Relaxed structures from a DFT study of Ir vacancy in Ir (Fm-3m)

They can include metastable forms and reference structures, such as a clean host or a free molecule. Learned potentials proposed many of the starting structures, and made any amorphous part.

A periodic cell (Ir108), relaxed in r2SCAN:
108
Lattice="-11.5349 0 0 0 0 -11.5349 0 -11.5349 0" pbc="T T T"
Ir -7.69 -9.613 -9.613
Ir -3.845 -9.613 -9.613
Ir 0 -9.613 -9.613
Ir -9.613 -7.69 -9.613
Ir -5.768 -7.69 -9.613
Ir -1.923 -7.69 -9.613
Ir -7.69 -5.768 -9.613
Ir -3.845 -5.768 -9.613
Ir 0 -5.768 -9.613
Ir -9.613 -3.845 -9.613
Ir -5.768 -3.845 -9.613
Ir -1.923 -3.845 -9.613
Ir -7.69 -1.923 -9.613
Ir -3.845 -1.923 -9.613
Ir 0 -1.923 -9.613
Ir -9.613 0 -9.613
Ir -5.768 0 -9.613
Ir -1.923 0 -9.613
Ir -9.613 -9.613 -7.69
Ir -5.768 -9.613 -7.69
Ir -1.923 -9.613 -7.69
Ir -7.69 -7.69 -7.69
Ir -3.845 -7.69 -7.69
Ir 0 -7.69 -7.69
Ir -9.613 -5.768 -7.69
Ir -5.768 -5.768 -7.69
Ir -1.923 -5.768 -7.69
Ir -7.69 -3.845 -7.69
Ir -3.845 -3.845 -7.69
Ir 0 -3.845 -7.69
Ir -9.613 -1.923 -7.69
Ir -5.768 -1.923 -7.69
Ir -1.923 -1.923 -7.69
Ir -7.69 0 -7.69
Ir -3.845 0 -7.69
Ir 0 0 -7.69
Ir -7.69 -9.613 -5.768
Ir -3.845 -9.613 -5.768
Ir 0 -9.613 -5.768
Ir -9.613 -7.69 -5.768
Ir -5.768 -7.69 -5.768
Ir -1.923 -7.69 -5.768
Ir -7.69 -5.768 -5.768
Ir -3.845 -5.768 -5.768
Ir 0 -5.768 -5.768
Ir -9.613 -3.845 -5.768
Ir -5.768 -3.845 -5.768
Ir -1.923 -3.845 -5.768
Ir -7.69 -1.923 -5.768
Ir -3.845 -1.923 -5.768
Ir 0 -1.923 -5.768
Ir -9.613 0 -5.768
Ir -5.768 0 -5.768
Ir -1.923 0 -5.768
Ir -9.613 -9.613 -3.845
Ir -5.768 -9.613 -3.845
Ir -1.923 -9.613 -3.845
Ir -7.69 -7.69 -3.845
Ir -3.845 -7.69 -3.845
Ir 0 -7.69 -3.845
Ir -9.613 -5.768 -3.845
Ir -5.768 -5.768 -3.845
Ir -1.923 -5.768 -3.845
Ir -7.69 -3.845 -3.845
Ir -3.845 -3.845 -3.845
Ir 0 -3.845 -3.845
Ir -9.613 -1.923 -3.845
Ir -5.768 -1.923 -3.845
Ir -1.923 -1.923 -3.845
Ir -7.69 0 -3.845
Ir -3.845 0 -3.845
Ir 0 0 -3.845
Ir -7.69 -9.613 -1.923
Ir -3.845 -9.613 -1.923
Ir 0 -9.613 -1.923
Ir -9.613 -7.69 -1.923
Ir -5.768 -7.69 -1.923
Ir -1.923 -7.69 -1.923
Ir -7.69 -5.768 -1.923
Ir -3.845 -5.768 -1.923
Ir 0 -5.768 -1.923
Ir -9.613 -3.845 -1.923
Ir -5.768 -3.845 -1.923
Ir -1.923 -3.845 -1.923
Ir -7.69 -1.923 -1.923
Ir -3.845 -1.923 -1.923
Ir 0 -1.923 -1.923
Ir -9.613 0 -1.923
Ir -5.768 0 -1.923
Ir -1.923 0 -1.923
Ir -9.613 -9.613 0
Ir -5.768 -9.613 0
Ir -1.923 -9.613 0
Ir -7.69 -7.69 0
Ir -3.845 -7.69 0
Ir 0 -7.69 0
Ir -9.613 -5.768 0
Ir -5.768 -5.768 0
Ir -1.923 -5.768 0
Ir -7.69 -3.845 0
Ir -3.845 -3.845 0
Ir 0 -3.845 0
Ir -9.613 -1.923 0
Ir -5.768 -1.923 0
Ir -1.923 -1.923 0
Ir -7.69 0 0
Ir -3.845 0 0
Ir 0 0 0

A periodic cell (Ir107), relaxed in r2SCAN:
107
Lattice="-11.5349 0 0 0 0 -11.5349 0 -11.5349 0" pbc="T T T"
Ir 0 -11.509 -11.51
Ir -9.639 -9.613 -11.51
Ir -1.897 -9.612 -11.51
Ir -0.001 -7.716 -11.51
Ir -9.639 -11.509 -9.613
Ir -1.896 -11.509 -9.614
Ir -7.716 -9.612 -9.613
Ir -3.82 -9.612 -9.613
Ir -9.639 -7.716 -9.613
Ir -5.768 -7.69 -9.613
Ir -1.897 -7.716 -9.613
Ir -7.697 -5.774 -9.613
Ir -3.839 -5.774 -9.613
Ir -0.001 -5.793 -9.613
Ir -9.613 -3.845 -9.613
Ir -5.768 -3.845 -9.613
Ir -1.923 -3.845 -9.614
Ir -7.697 -1.916 -9.613
Ir -3.839 -1.916 -9.613
Ir 0 -1.897 -9.613
Ir -5.768 0 -9.613
Ir 0 -11.508 -7.718
Ir -9.639 -9.613 -7.717
Ir -5.768 -9.612 -7.691
Ir -1.897 -9.612 -7.717
Ir -7.694 -7.691 -7.692
Ir -3.842 -7.691 -7.692
Ir -0.001 -7.716 -7.717
Ir -9.614 -5.771 -7.692
Ir -5.768 -5.766 -7.689
Ir -1.922 -5.771 -7.692
Ir -7.689 -3.845 -7.689
Ir -3.846 -3.845 -7.689
Ir -0.001 -3.845 -7.691
Ir -9.614 -1.919 -7.692
Ir -5.768 -1.923 -7.689
Ir -1.922 -1.919 -7.692
Ir -7.694 0.001 -7.692
Ir -3.842 0.001 -7.692
Ir -7.697 -9.612 -5.775
Ir -3.839 -9.613 -5.775
Ir -0.001 -9.613 -5.794
Ir -9.614 -7.691 -5.772
Ir -5.768 -7.688 -5.767
Ir -1.922 -7.691 -5.772
Ir -7.692 -5.769 -5.77
Ir -3.844 -5.769 -5.77
Ir -0.001 -5.774 -5.775
Ir -9.611 -3.845 -5.767
Ir -5.768 -3.845 -5.768
Ir -1.925 -3.845 -5.767
Ir -7.692 -1.921 -5.77
Ir -3.843 -1.92 -5.77
Ir 0 -1.916 -5.775
Ir -9.614 0.001 -5.772
Ir -5.768 -0.002 -5.767
Ir -1.922 0.001 -5.772
Ir -9.613 -9.612 -3.846
Ir -5.768 -9.612 -3.846
Ir -1.923 -9.612 -3.846
Ir -7.689 -7.688 -3.846
Ir -3.846 -7.688 -3.846
Ir 0 -7.69 -3.846
Ir -9.611 -5.766 -3.846
Ir -5.768 -5.767 -3.846
Ir -1.925 -5.766 -3.846
Ir -7.69 -3.845 -3.846
Ir -3.846 -3.845 -3.846
Ir 0 -3.845 -3.846
Ir -9.611 -1.923 -3.846
Ir -5.768 -1.923 -3.846
Ir -1.925 -1.923 -3.846
Ir -7.689 -0.002 -3.846
Ir -3.847 -0.002 -3.846
Ir 0 0 -3.846
Ir -9.614 -11.534 -1.92
Ir -7.697 -9.612 -1.917
Ir -3.839 -9.613 -1.917
Ir 0 -9.612 -1.898
Ir -9.614 -7.691 -1.92
Ir -5.768 -7.688 -1.924
Ir -1.922 -7.691 -1.92
Ir -7.692 -5.769 -1.921
Ir -3.844 -5.769 -1.921
Ir -0.001 -5.774 -1.917
Ir -9.611 -3.845 -1.924
Ir -5.768 -3.845 -1.924
Ir -1.925 -3.845 -1.924
Ir -7.692 -1.921 -1.921
Ir -3.843 -1.921 -1.921
Ir 0 -1.916 -1.917
Ir -5.768 -0.002 -1.925
Ir -1.922 0.001 -1.92
Ir -5.768 -9.612 -0.001
Ir -7.694 -7.691 0
Ir -3.842 -7.691 0
Ir -9.614 -5.771 0
Ir -5.768 -5.766 -0.003
Ir -1.922 -5.771 0
Ir -7.689 -3.845 -0.003
Ir -3.846 -3.845 -0.003
Ir 0 -3.845 -0.001
Ir -9.614 -1.919 0
Ir -5.768 -1.923 -0.003
Ir -1.922 -1.919 0
Ir -7.694 0.001 0
Ir -3.842 0.001 0

A periodic cell (Ir256), relaxed in r2SCAN:
256
Lattice="0 15.3799 0 0 0 15.3799 15.3799 0 0" pbc="T T T"
Ir 0 0 0
Ir 3.845 0 0
Ir 7.69 0 0
Ir 11.535 0 0
Ir 1.922 1.922 0
Ir 5.767 1.922 0
Ir 9.613 1.922 0
Ir 13.457 1.922 0
Ir 0 3.845 0
Ir 3.845 3.845 0
Ir 7.69 3.845 0
Ir 11.535 3.845 0
Ir 1.922 5.767 0
Ir 5.767 5.767 0
Ir 9.613 5.767 0
Ir 13.457 5.767 0
Ir 0 7.69 0
Ir 3.845 7.69 0
Ir 7.69 7.69 0
Ir 11.535 7.69 0
Ir 1.922 9.613 0
Ir 5.767 9.613 0
Ir 9.613 9.613 0
Ir 13.457 9.613 0
Ir 0 11.535 0
Ir 3.845 11.535 0
Ir 7.69 11.535 0
Ir 11.535 11.535 0
Ir 1.922 13.457 0
Ir 5.767 13.457 0
Ir 9.613 13.457 0
Ir 13.457 13.457 0
Ir 1.922 0 1.922
Ir 5.767 0 1.922
Ir 9.613 0 1.922
Ir 13.457 0 1.922
Ir 0 1.922 1.922
Ir 3.845 1.922 1.922
Ir 7.69 1.922 1.922
Ir 11.535 1.922 1.922
Ir 1.922 3.845 1.922
Ir 5.767 3.845 1.922
Ir 9.613 3.845 1.922
Ir 13.457 3.845 1.922
Ir 0 5.767 1.922
Ir 3.845 5.767 1.922
Ir 7.69 5.767 1.922
Ir 11.535 5.767 1.922
Ir 1.922 7.69 1.922
Ir 5.767 7.69 1.922
Ir 9.613 7.69 1.922
Ir 13.457 7.69 1.922
Ir 0 9.613 1.922
Ir 3.845 9.613 1.922
Ir 7.69 9.613 1.922
Ir 11.535 9.613 1.922
Ir 1.922 11.535 1.922
Ir 5.767 11.535 1.922
Ir 9.613 11.535 1.922
Ir 13.457 11.535 1.922
Ir 0 13.457 1.922
Ir 3.845 13.457 1.922
Ir 7.69 13.457 1.922
Ir 11.535 13.457 1.922
Ir 0 0 3.845
Ir 3.845 0 3.845
Ir 7.69 0 3.845
Ir 11.535 0 3.845
Ir 1.922 1.922 3.845
Ir 5.767 1.922 3.845
Ir 9.613 1.922 3.845
Ir 13.457 1.922 3.845
Ir 0 3.845 3.845
Ir 3.845 3.845 3.845
Ir 7.69 3.845 3.845
Ir 11.535 3.845 3.845
Ir 1.922 5.767 3.845
Ir 5.767 5.767 3.845
Ir 9.613 5.767 3.845
Ir 13.457 5.767 3.845
Ir 0 7.69 3.845
Ir 3.845 7.69 3.845
Ir 7.69 7.69 3.845
Ir 11.535 7.69 3.845
Ir 1.922 9.613 3.845
Ir 5.767 9.613 3.845
Ir 9.613 9.613 3.845
Ir 13.457 9.613 3.845
Ir 0 11.535 3.845
Ir 3.845 11.535 3.845
Ir 7.69 11.535 3.845
Ir 11.535 11.535 3.845
Ir 1.922 13.457 3.845
Ir 5.767 13.457 3.845
Ir 9.613 13.457 3.845
Ir 13.457 13.457 3.845
Ir 1.922 0 5.767
Ir 5.767 0 5.767
Ir 9.613 0 5.767
Ir 13.457 0 5.767
Ir 0 1.922 5.767
Ir 3.845 1.922 5.767
Ir 7.69 1.922 5.767
Ir 11.535 1.922 5.767
Ir 1.922 3.845 5.767
Ir 5.767 3.845 5.767
Ir 9.613 3.845 5.767
Ir 13.457 3.845 5.767
Ir 0 5.767 5.767
Ir 3.845 5.767 5.767
Ir 7.69 5.767 5.767
Ir 11.535 5.767 5.767
Ir 1.922 7.69 5.767
Ir 5.767 7.69 5.767
Ir 9.613 7.69 5.767
Ir 13.457 7.69 5.767
Ir 0 9.613 5.767
Ir 3.845 9.613 5.767
Ir 7.69 9.613 5.767
Ir 11.535 9.613 5.767
Ir 1.922 11.535 5.767
Ir 5.767 11.535 5.767
Ir 9.613 11.535 5.767
Ir 13.457 11.535 5.767
Ir 0 13.457 5.767
Ir 3.845 13.457 5.767
Ir 7.69 13.457 5.767
Ir 11.535 13.457 5.767
Ir 0 0 7.69
Ir 3.845 0 7.69
Ir 7.69 0 7.69
Ir 11.535 0 7.69
Ir 1.922 1.922 7.69
Ir 5.767 1.922 7.69
Ir 9.613 1.922 7.69
Ir 13.457 1.922 7.69
Ir 0 3.845 7.69
Ir 3.845 3.845 7.69
Ir 7.69 3.845 7.69
Ir 11.535 3.845 7.69
Ir 1.922 5.767 7.69
Ir 5.767 5.767 7.69
Ir 9.613 5.767 7.69
Ir 13.457 5.767 7.69
Ir 0 7.69 7.69
Ir 3.845 7.69 7.69
Ir 7.69 7.69 7.69
Ir 11.535 7.69 7.69
Ir 1.922 9.613 7.69
Ir 5.767 9.613 7.69
Ir 9.613 9.613 7.69
Ir 13.457 9.613 7.69
Ir 0 11.535 7.69
Ir 3.845 11.535 7.69
Ir 7.69 11.535 7.69
Ir 11.535 11.535 7.69
Ir 1.922 13.457 7.69
Ir 5.767 13.457 7.69
Ir 9.613 13.457 7.69
Ir 13.457 13.457 7.69
Ir 1.922 0 9.613
Ir 5.767 0 9.613
Ir 9.613 0 9.613
Ir 13.457 0 9.613
Ir 0 1.922 9.613
Ir 3.845 1.922 9.613
Ir 7.69 1.922 9.613
Ir 11.535 1.922 9.613
Ir 1.922 3.845 9.613
Ir 5.767 3.845 9.613
Ir 9.613 3.845 9.613
Ir 13.457 3.845 9.613
Ir 0 5.767 9.613
Ir 3.845 5.767 9.613
Ir 7.69 5.767 9.613
Ir 11.535 5.767 9.613
Ir 1.922 7.69 9.613
Ir 5.767 7.69 9.613
Ir 9.613 7.69 9.613
Ir 13.457 7.69 9.613
Ir 0 9.613 9.613
Ir 3.845 9.613 9.613
Ir 7.69 9.613 9.613
Ir 11.535 9.613 9.613
Ir 1.922 11.535 9.613
Ir 5.767 11.535 9.613
Ir 9.613 11.535 9.613
Ir 13.457 11.535 9.613
Ir 0 13.457 9.613
Ir 3.845 13.457 9.613
Ir 7.69 13.457 9.613
Ir 11.535 13.457 9.613
Ir 0 0 11.535
Ir 3.845 0 11.535
Ir 7.69 0 11.535
Ir 11.535 0 11.535
Ir 1.922 1.922 11.535
Ir 5.767 1.922 11.535
Ir 9.613 1.922 11.535
Ir 13.457 1.922 11.535
Ir 0 3.845 11.535
Ir 3.845 3.845 11.535
Ir 7.69 3.845 11.535
Ir 11.535 3.845 11.535
Ir 1.922 5.767 11.535
Ir 5.767 5.767 11.535
Ir 9.613 5.767 11.535
Ir 13.457 5.767 11.535
Ir 0 7.69 11.535
Ir 3.845 7.69 11.535
Ir 7.69 7.69 11.535
Ir 11.535 7.69 11.535
Ir 1.922 9.613 11.535
Ir 5.767 9.613 11.535
Ir 9.613 9.613 11.535
Ir 13.457 9.613 11.535
Ir 0 11.535 11.535
Ir 3.845 11.535 11.535
Ir 7.69 11.535 11.535
Ir 11.535 11.535 11.535
Ir 1.922 13.457 11.535
Ir 5.767 13.457 11.535
Ir 9.613 13.457 11.535
Ir 13.457 13.457 11.535
Ir 1.922 0 13.457
Ir 5.767 0 13.457
Ir 9.613 0 13.457
Ir 13.457 0 13.457
Ir 0 1.922 13.457
Ir 3.845 1.922 13.457
Ir 7.69 1.922 13.457
Ir 11.535 1.922 13.457
Ir 1.922 3.845 13.457
Ir 5.767 3.845 13.457
Ir 9.613 3.845 13.457
Ir 13.457 3.845 13.457
Ir 0 5.767 13.457
Ir 3.845 5.767 13.457
Ir 7.69 5.767 13.457
Ir 11.535 5.767 13.457
Ir 1.922 7.69 13.457
Ir 5.767 7.69 13.457
Ir 9.613 7.69 13.457
Ir 13.457 7.69 13.457
Ir 0 9.613 13.457
Ir 3.845 9.613 13.457
Ir 7.69 9.613 13.457
Ir 11.535 9.613 13.457
Ir 1.922 11.535 13.457
Ir 5.767 11.535 13.457
Ir 9.613 11.535 13.457
Ir 13.457 11.535 13.457
Ir 0 13.457 13.457
Ir 3.845 13.457 13.457
Ir 7.69 13.457 13.457
Ir 11.535 13.457 13.457

A periodic cell (Ir255), relaxed in r2SCAN:
255
Lattice="0 15.3799 0 0 0 15.3799 15.3799 0 0" pbc="T T T"
Ir 3.845 0 0
Ir 7.719 0 0
Ir 15.351 0 0
Ir 1.917 1.92 0
Ir 5.772 1.92 0
Ir 9.641 1.894 0
Ir 13.429 1.894 0
Ir 3.845 3.844 0
Ir 7.696 3.839 0
Ir 11.535 3.816 0
Ir 15.374 3.839 0
Ir 1.91 5.755 0
Ir 5.78 5.755 0
Ir 9.615 5.762 0
Ir 13.454 5.762 0
Ir -0.001 7.69 0
Ir 3.845 7.69 0
Ir 7.691 7.69 0
Ir 11.535 7.69 0
Ir 1.91 9.625 0
Ir 5.78 9.625 0
Ir 9.615 9.618 0
Ir 13.454 9.618 0
Ir 3.845 11.536 0
Ir 7.696 11.541 0
Ir 15.374 11.541 0
Ir 11.535 11.564 0
Ir 1.917 13.46 0
Ir 5.772 13.46 0
Ir 9.64 13.486 0
Ir 13.429 13.485 -0.001
Ir 1.917 0 1.919
Ir 5.772 0 1.919
Ir 9.64 0 1.894
Ir 13.429 0 1.894
Ir 3.845 1.923 1.922
Ir 7.698 1.921 1.921
Ir 11.535 1.895 1.894
Ir 15.372 1.921 1.921
Ir 1.922 3.845 1.924
Ir 5.767 3.845 1.924
Ir 9.614 3.837 1.921
Ir 13.456 3.837 1.921
Ir -0.001 5.767 1.923
Ir 3.845 5.768 1.92
Ir 7.69 5.767 1.923
Ir 11.535 5.762 1.919
Ir 1.923 7.69 1.92
Ir 5.766 7.69 1.92
Ir 9.612 7.69 1.922
Ir 13.457 7.69 1.922
Ir -0.001 9.613 1.923
Ir 3.845 9.612 1.92
Ir 7.69 9.613 1.923
Ir 11.535 9.618 1.919
Ir 1.922 11.536 1.923
Ir 5.767 11.536 1.923
Ir 9.613 11.543 1.921
Ir 13.456 11.543 1.921
Ir 3.845 13.457 1.922
Ir 7.698 13.459 1.921
Ir 11.535 13.486 1.894
Ir 15.372 13.459 1.921
Ir 3.845 0 3.843
Ir 7.696 0 3.839
Ir 11.535 0 3.816
Ir 15.374 0 3.839
Ir 1.922 1.924 3.844
Ir 5.767 1.924 3.844
Ir 9.614 1.921 3.837
Ir 13.456 1.921 3.837
Ir 3.845 3.844 3.844
Ir 7.693 3.841 3.841
Ir 11.535 3.839 3.839
Ir 15.376 3.841 3.841
Ir 1.923 5.768 3.845
Ir 5.767 5.768 3.845
Ir 9.611 5.767 3.844
Ir 13.459 5.767 3.844
Ir -0.001 7.69 3.844
Ir 3.845 7.69 3.844
Ir 7.691 7.69 3.844
Ir 11.535 7.69 3.843
Ir 1.923 9.612 3.845
Ir 5.767 9.612 3.845
Ir 9.611 9.613 3.844
Ir 13.459 9.613 3.844
Ir 3.845 11.536 3.844
Ir 7.693 11.539 3.841
Ir 11.535 11.541 3.839
Ir 15.376 11.539 3.841
Ir 1.922 13.456 3.844
Ir 5.767 13.456 3.844
Ir 9.614 13.459 3.837
Ir 13.456 13.459 3.837
Ir 1.91 0 5.754
Ir 5.78 0 5.754
Ir 9.615 0 5.762
Ir 13.454 0 5.762
Ir -0.001 1.924 5.767
Ir 3.845 1.92 5.768
Ir 7.69 1.924 5.767
Ir 11.535 1.92 5.762
Ir 1.923 3.846 5.768
Ir 5.767 3.846 5.768
Ir 9.611 3.845 5.767
Ir 13.459 3.844 5.767
Ir 0 5.768 5.768
Ir 3.845 5.768 5.767
Ir 7.689 5.768 5.768
Ir 11.535 5.755 5.754
Ir 1.922 7.69 5.767
Ir 5.767 7.69 5.767
Ir 9.614 7.69 5.768
Ir 13.455 7.69 5.768
Ir 0 9.612 5.767
Ir 3.845 9.613 5.767
Ir 7.689 9.612 5.768
Ir 11.535 9.625 5.754
Ir 1.923 11.535 5.767
Ir 5.767 11.534 5.767
Ir 9.611 11.536 5.767
Ir 13.459 11.536 5.767
Ir -0.001 13.456 5.767
Ir 3.845 13.46 5.768
Ir 7.69 13.456 5.767
Ir 11.535 13.46 5.762
Ir -0.001 0 7.689
Ir 3.845 0 7.689
Ir 7.691 0 7.689
Ir 11.535 0 7.689
Ir 1.923 1.92 7.69
Ir 5.766 1.92 7.69
Ir 9.612 1.923 7.689
Ir 13.457 1.923 7.69
Ir -0.001 3.844 7.689
Ir 3.845 3.844 7.689
Ir 7.69 3.844 7.689
Ir 11.535 3.844 7.69
Ir 1.922 5.768 7.689
Ir 5.767 5.768 7.689
Ir 9.614 5.768 7.69
Ir 13.455 5.768 7.689
Ir -0.001 7.69 7.689
Ir 3.845 7.69 7.689
Ir 7.69 7.69 7.69
Ir 11.535 7.69 7.69
Ir 1.922 9.613 7.689
Ir 5.767 9.613 7.69
Ir 9.614 9.612 7.689
Ir 13.455 9.612 7.689
Ir -0.001 11.536 7.689
Ir 3.845 11.536 7.689
Ir 7.691 11.536 7.689
Ir 11.535 11.536 7.689
Ir 1.923 13.46 7.689
Ir 5.766 13.46 7.689
Ir 9.612 13.457 7.689
Ir 13.457 13.457 7.689
Ir 1.91 0 9.625
Ir 5.78 0 9.625
Ir 9.615 0 9.617
Ir 13.454 0 9.617
Ir -0.001 1.924 9.612
Ir 3.845 1.92 9.611
Ir 7.69 1.924 9.612
Ir 11.535 1.92 9.617
Ir 1.923 3.846 9.611
Ir 5.767 3.846 9.611
Ir 9.611 3.845 9.612
Ir 13.459 3.844 9.612
Ir 0 5.768 9.611
Ir 3.845 5.768 9.612
Ir 7.689 5.768 9.612
Ir 11.535 5.755 9.625
Ir 1.922 7.69 9.612
Ir 5.767 7.69 9.612
Ir 9.614 7.69 9.611
Ir 13.455 7.69 9.611
Ir 0 9.612 9.611
Ir 3.845 9.613 9.612
Ir 7.689 9.612 9.611
Ir 11.535 9.625 9.625
Ir 1.923 11.534 9.612
Ir 5.767 11.534 9.611
Ir 9.611 11.536 9.612
Ir 13.459 11.536 9.612
Ir -0.001 13.456 9.612
Ir 3.845 13.46 9.611
Ir 7.69 13.456 9.612
Ir 11.535 13.46 9.617
Ir 3.845 0 11.536
Ir 7.696 0 11.54
Ir 15.374 0 11.54
Ir 1.922 1.924 11.535
Ir 5.767 1.924 11.535
Ir 9.614 1.921 11.542
Ir 13.456 1.921 11.542
Ir 3.845 3.844 11.535
Ir 7.693 3.841 11.538
Ir 11.535 3.839 11.54
Ir 15.376 3.841 11.538
Ir 1.923 5.768 11.534
Ir 5.767 5.768 11.534
Ir 9.611 5.767 11.535
Ir 13.459 5.767 11.535
Ir -0.001 7.69 11.535
Ir 3.845 7.69 11.535
Ir 7.69 7.69 11.535
Ir 11.535 7.69 11.536
Ir 1.923 9.612 11.534
Ir 5.767 9.612 11.534
Ir 9.611 9.613 11.535
Ir 13.459 9.613 11.535
Ir 3.845 11.536 11.535
Ir 7.693 11.539 11.538
Ir 11.535 11.541 11.54
Ir 15.376 11.539 11.538
Ir 1.922 13.456 11.535
Ir 5.767 13.456 11.535
Ir 9.614 13.459 11.542
Ir 13.456 13.459 11.542
Ir 11.535 0 11.563
Ir 1.917 0 13.46
Ir 5.773 0 13.46
Ir 9.64 0 13.485
Ir 13.429 0 13.485
Ir 3.845 1.923 13.457
Ir 7.698 1.921 13.458
Ir 11.535 1.894 13.486
Ir 15.372 1.921 13.458
Ir 1.922 3.845 13.456
Ir 5.767 3.844 13.456
Ir 9.613 3.837 13.458
Ir 13.456 3.837 13.458
Ir -0.001 5.767 13.456
Ir 3.845 5.768 13.459
Ir 7.69 5.767 13.456
Ir 11.535 5.762 13.46
Ir 1.923 7.69 13.459
Ir 5.766 7.69 13.459
Ir 9.612 7.69 13.457
Ir 13.457 7.69 13.457
Ir -0.001 9.613 13.456
Ir 3.845 9.612 13.459
Ir 7.69 9.613 13.456
Ir 11.535 9.618 13.46
Ir 1.922 11.536 13.456
Ir 5.767 11.536 13.456
Ir 9.614 11.543 13.458
Ir 13.456 11.543 13.458
Ir 3.845 13.457 13.457
Ir 7.698 13.459 13.458
Ir 11.535 13.485 13.485
Ir 15.372 13.459 13.458
